Relaxed structures: P63/mmc AgCoO2(10-10) on Pnnm RuAs2(001)

2 cells of AgCoO2(10-10) on 2 of RuAs2(001), with [1-210] along [100]; the film is strained by +1.2% and −4.9% in the plane and +1.7% along its normal. The learned potential PET-MAD placed the film on the substrate, for up to three pairs of terminations. DFT then relaxed up to 6 Å on each side of the interface, with the rest of the substrate held and the rest of the film rigid, and the same atoms of each slab alone.

The interface (36 Ag, 60 As, 36 Co, 72 O and 30 Ru atoms), relaxed in r2SCAN+rVV10:
234
Lattice="5.4274 0 0 0 12.3855 0 0 0 57.6" pbc="T T F"
As 0.889 2.238 6.641
As 4.548 3.947 6.646
As 0.889 8.431 6.641
As 4.548 10.14 6.646
Ru 5.427 -0.001 6.758
Ru 5.427 6.192 6.758
As 3.645 0.828 8.059
Ru 2.716 3.097 8.105
As 1.792 5.37 8.055
As 3.645 7.021 8.059
Ru 2.716 9.289 8.105
As 1.792 11.563 8.055
Ru 0.002 0 9.601
As 0.922 2.262 9.581
As 4.51 3.929 9.583
Ru 0.002 6.193 9.601
As 0.922 8.454 9.581
As 4.51 10.122 9.583
As 3.645 0.828 11.072
Ru 2.714 3.097 11.068
As 1.788 5.369 11.071
As 3.645 7.021 11.072
Ru 2.714 9.289 11.068
As 1.788 11.562 11.071
Ru 0 0 12.568
As 0.925 2.269 12.568
As 4.502 3.923 12.568
Ru 0 6.193 12.568
As 0.925 8.462 12.568
As 4.502 10.116 12.568
As 3.639 0.827 14.064
Ru 2.714 3.096 14.064
As 1.789 5.366 14.064
As 3.639 7.02 14.064
Ru 2.714 9.289 14.064
As 1.789 11.559 14.064
Ru 0 0 15.56
As 0.925 2.269 15.56
As 4.502 3.923 15.56
Ru 0 6.193 15.56
As 0.925 8.462 15.56
As 4.502 10.116 15.56
As 3.639 0.827 17.056
Ru 2.714 3.096 17.056
As 1.789 5.366 17.056
As 3.639 7.02 17.056
Ru 2.714 9.289 17.056
As 1.789 11.559 17.056
Ru 0 0 18.552
As 0.925 2.269 18.552
As 4.502 3.923 18.552
Ru 0 6.193 18.552
As 0.925 8.462 18.552
As 4.502 10.116 18.552
As 3.639 0.827 20.048
Ru 2.714 3.096 20.048
As 1.789 5.366 20.048
As 3.639 7.02 20.048
Ru 2.714 9.289 20.048
As 1.789 11.559 20.048
Ru 0 0 21.543
As 0.925 2.269 21.543
As 4.502 3.923 21.543
Ru 0 6.193 21.543
As 0.925 8.462 21.543
As 4.502 10.116 21.543
As 3.628 7 23.039
Ru 2.714 9.288 23.01
As 1.8 11.576 23.04
As 3.649 0.837 23.064
Ru 2.714 3.095 23.069
As 1.779 5.353 23.061
As 0.907 8.434 24.416
As 4.523 10.142 24.417
Ru 0.02 0.022 24.516
Ru 5.41 6.168 24.514
As 0.943 2.282 24.592
As 4.486 3.907 24.589
Ru 2.717 9.287 25.877
As 3.708 0.849 26.15
Ru 2.714 3.095 26.128
As 1.722 5.341 26.145
As 3.633 6.981 26.063
As 1.799 11.594 26.068
As 0.92 8.483 27.197
As 4.513 10.088 27.2
Ru 5.394 6.241 27.513
Ru 0.038 12.327 27.516
As 0.908 2.236 27.678
As 4.522 3.951 27.664
Ag 2.73 9.269 29.078
O 5.407 7.044 29.325
O 2.725 7.058 29.308
O 0.074 11.503 29.322
O 2.754 11.483 29.314
Ag 0.016 9.275 29.535
Co 1.414 0.018 30.121
Co 4.067 6.13 30.112
Co 1.384 6.16 30.121
Co 4.096 12.377 30.128
Ag 0.029 3.071 30.757
Ag 2.742 3.072 30.797
O 0.036 0.995 30.97
O 2.769 0.996 30.972
O 0.018 5.149 30.958
O 2.711 5.148 30.959
O 4.088 7.101 31.729
O 1.393 11.425 31.733
O 1.366 7.114 31.75
Ag 1.413 9.269 31.788
Ag 4.064 9.256 31.794
O 4.116 11.41 31.756
Co 0.018 6.14 32.591
Co 2.73 6.145 32.596
Co 0.037 12.382 32.599
Co 2.752 12.378 32.604
Ag 1.383 3.069 33.382
Ag 4.1 3.067 33.382
O 1.393 0.96 33.462
O 4.105 0.957 33.466
O 1.377 5.179 33.457
O 4.089 5.176 33.453
O 0.025 7.141 34.224
O 2.741 7.14 34.224
Ag 0.027 9.26 34.249
O 0.03 11.379 34.231
O 2.741 11.38 34.231
Ag 2.74 9.26 34.267
Co 1.385 6.163 35.084
Co 4.099 6.163 35.084
Co 1.383 12.357 35.091
Co 4.097 12.357 35.091
Ag 0.027 3.067 35.94
Ag 2.74 3.067 35.94
O 0.026 0.938 35.956
O 2.74 0.938 35.956
O 0.028 5.198 35.95
O 2.742 5.198 35.95
O 1.385 7.13 36.731
O 4.098 7.13 36.731
Ag 1.383 9.26 36.746
Ag 4.097 9.26 36.746
O 1.384 11.39 36.739
O 4.098 11.39 36.739
Co 0.028 6.163 37.596
Co 2.742 6.163 37.596
Co 0.026 12.357 37.604
Co 2.74 12.357 37.604
O 1.383 0.938 38.468
O 4.097 0.938 38.468
Ag 1.384 3.067 38.453
Ag 4.097 3.067 38.453
O 1.385 5.198 38.462
O 4.098 5.198 38.462
O 0.028 7.13 39.243
O 2.741 7.13 39.243
Ag 0.027 9.26 39.258
Ag 2.74 9.26 39.258
O 0.027 11.39 39.251
O 2.741 11.39 39.251
Co 1.385 6.163 40.109
Co 4.099 6.163 40.109
Co 1.383 12.357 40.116
Co 4.097 12.357 40.116
O 0.026 0.938 40.981
O 2.74 0.938 40.981
Ag 0.027 3.067 40.965
Ag 2.74 3.067 40.965
O 0.028 5.198 40.975
O 2.742 5.198 40.975
O 1.385 7.13 41.755
O 4.098 7.13 41.755
Ag 1.383 9.26 41.771
Ag 4.097 9.26 41.771
O 1.384 11.39 41.764
O 4.098 11.39 41.764
Co 0.028 6.163 42.621
Co 2.742 6.163 42.621
Co 0.026 12.357 42.628
Co 2.74 12.357 42.628
O 1.383 0.938 43.493
O 4.097 0.938 43.493
Ag 1.384 3.067 43.477
Ag 4.097 3.067 43.477
O 1.385 5.198 43.487
O 4.098 5.198 43.487
O 0.028 7.13 44.267
O 2.741 7.13 44.267
Ag 0.027 9.26 44.283
Ag 2.74 9.26 44.283
O 0.027 11.39 44.276
O 2.741 11.39 44.276
Co 1.385 6.163 45.133
Co 4.099 6.163 45.133
Co 1.383 12.357 45.14
Co 4.097 12.357 45.14
O 0.027 0.933 46.006
O 2.741 0.933 46.006
Ag 0.027 3.069 45.995
Ag 2.741 3.069 45.995
O 0.029 5.203 46
O 2.743 5.203 46
O 1.387 7.149 46.765
O 4.101 7.149 46.765
Ag 1.385 9.261 46.811
Ag 4.098 9.261 46.811
O 1.385 11.373 46.775
O 4.098 11.373 46.775
Co 0.029 6.197 47.628
Co 2.743 6.197 47.628
Co 0.026 12.328 47.635
Co 2.74 12.328 47.635
O 1.384 0.919 48.464
O 4.098 0.919 48.464
Ag 1.384 3.072 48.497
Ag 4.098 3.072 48.497
O 1.387 5.224 48.461
O 4.101 5.224 48.461
O 0.032 7.146 49.313
O 2.746 7.146 49.313
O 0.024 11.383 49.322
O 2.738 11.383 49.322
Ag 0.028 9.264 49.36
Ag 2.742 9.264 49.36
Co 1.382 0.099 50.111
Co 4.095 0.099 50.111
Co 1.389 6.045 50.105
Co 4.103 6.045 50.105
O 0.024 0.98 50.94
O 2.738 0.98 50.94
O 0.032 5.166 50.934
O 2.746 5.166 50.934
Ag 0.029 3.075 51.014
Ag 2.742 3.075 51.014

The strained slab of P63/mmc AgCoO2(10-10) alone (36 Ag, 36 Co and 72 O atoms), relaxed in r2SCAN+rVV10:
144
Lattice="5.4274 0 0 0 12.3855 0 0 0 35.84" pbc="T T F"
Ag 0.033 9.264 6.986
Ag 2.747 9.264 6.986
O 0.033 7.178 7.136
O 2.747 7.178 7.136
O 0.033 11.348 7.141
O 2.746 11.348 7.141
Co 1.39 6.285 7.949
Co 4.104 6.285 7.949
Co 1.389 12.241 7.955
Co 4.103 12.241 7.955
O 0.033 0.954 8.729
O 2.746 0.954 8.729
Ag 0.033 3.069 8.696
Ag 2.747 3.069 8.696
O 0.033 5.184 8.721
O 2.747 5.184 8.721
Ag 1.389 9.262 9.482
Ag 4.103 9.262 9.482
O 1.39 7.116 9.581
O 4.104 7.116 9.581
O 1.389 11.408 9.586
O 4.103 11.408 9.586
Co 0.032 0 10.41
Co 2.746 0 10.41
Co 0.033 6.137 10.403
Co 2.747 6.137 10.403
Ag 1.389 3.068 11.232
Ag 4.103 3.068 11.232
O 1.389 0.965 11.271
O 4.103 0.965 11.271
O 1.39 5.171 11.263
O 4.104 5.171 11.263
O 0.033 7.135 12.029
O 2.747 7.135 12.029
Ag 0.032 9.26 12.017
Ag 2.746 9.26 12.017
O 0.032 11.385 12.036
O 2.745 11.385 12.036
Co 1.39 6.163 12.892
Co 4.104 6.163 12.892
Co 1.389 12.357 12.899
Co 4.102 12.357 12.899
Ag 0.032 3.067 13.748
Ag 2.746 3.067 13.748
O 0.032 0.938 13.764
O 2.745 0.938 13.764
O 0.033 5.198 13.758
O 2.747 5.198 13.758
O 1.39 7.13 14.539
O 4.104 7.13 14.539
O 1.389 11.39 14.547
O 4.103 11.39 14.547
Ag 1.389 9.26 14.554
Ag 4.103 9.26 14.554
Co 0.033 6.163 15.404
Co 2.747 6.163 15.404
Co 0.032 12.357 15.411
Co 2.745 12.357 15.411
O 1.388 0.938 16.276
O 4.102 0.938 16.276
Ag 1.389 3.067 16.26
Ag 4.103 3.067 16.26
O 1.39 5.198 16.27
O 4.104 5.198 16.27
O 0.033 7.13 17.051
O 2.747 7.13 17.051
Ag 0.032 9.26 17.066
Ag 2.746 9.26 17.066
O 0.032 11.39 17.059
O 2.746 11.39 17.059
Co 1.39 6.163 17.916
Co 4.104 6.163 17.916
Co 1.389 12.357 17.924
Co 4.102 12.357 17.924
O 0.032 0.938 18.789
O 2.745 0.938 18.789
Ag 0.032 3.067 18.773
Ag 2.746 3.067 18.773
O 0.033 5.198 18.783
O 2.747 5.198 18.783
O 1.39 7.13 19.563
O 4.104 7.13 19.563
Ag 1.389 9.26 19.579
Ag 4.103 9.26 19.579
O 1.389 11.39 19.571
O 4.103 11.39 19.571
Co 0.033 6.163 20.429
Co 2.747 6.163 20.429
Co 0.032 12.357 20.436
Co 2.745 12.357 20.436
O 1.388 0.938 21.301
O 4.102 0.938 21.301
Ag 1.389 3.067 21.285
Ag 4.103 3.067 21.285
O 1.39 5.198 21.295
O 4.104 5.198 21.295
O 0.033 7.13 22.075
O 2.747 7.13 22.075
Ag 0.032 9.26 22.091
Ag 2.746 9.26 22.091
O 0.032 11.39 22.084
O 2.746 11.39 22.084
Co 1.39 6.163 22.941
Co 4.104 6.163 22.941
Co 1.389 12.357 22.948
Co 4.102 12.357 22.948
O 0.032 0.933 23.813
O 2.746 0.933 23.813
Ag 0.032 3.069 23.803
Ag 2.746 3.069 23.803
O 0.035 5.203 23.808
O 2.748 5.203 23.808
O 1.392 7.149 24.573
O 4.106 7.149 24.573
Ag 1.39 9.261 24.619
Ag 4.104 9.261 24.619
O 1.39 11.373 24.582
O 4.104 11.373 24.582
Co 0.035 6.197 25.436
Co 2.748 6.197 25.436
Co 0.031 12.328 25.442
Co 2.745 12.328 25.442
O 1.389 0.919 26.271
O 4.103 0.919 26.271
Ag 1.389 3.072 26.305
Ag 4.103 3.072 26.305
O 1.392 5.224 26.268
O 4.106 5.224 26.268
O 0.037 7.146 27.121
O 2.751 7.146 27.121
O 0.029 11.383 27.129
O 2.743 11.383 27.129
Ag 0.033 9.264 27.168
Ag 2.747 9.264 27.168
Co 1.387 0.099 27.919
Co 4.101 0.099 27.919
Co 1.394 6.045 27.913
Co 4.108 6.045 27.913
O 0.029 0.98 28.748
O 2.743 0.98 28.748
O 0.037 5.166 28.742
O 2.751 5.166 28.742
Ag 0.034 3.075 28.822
Ag 2.748 3.075 28.822
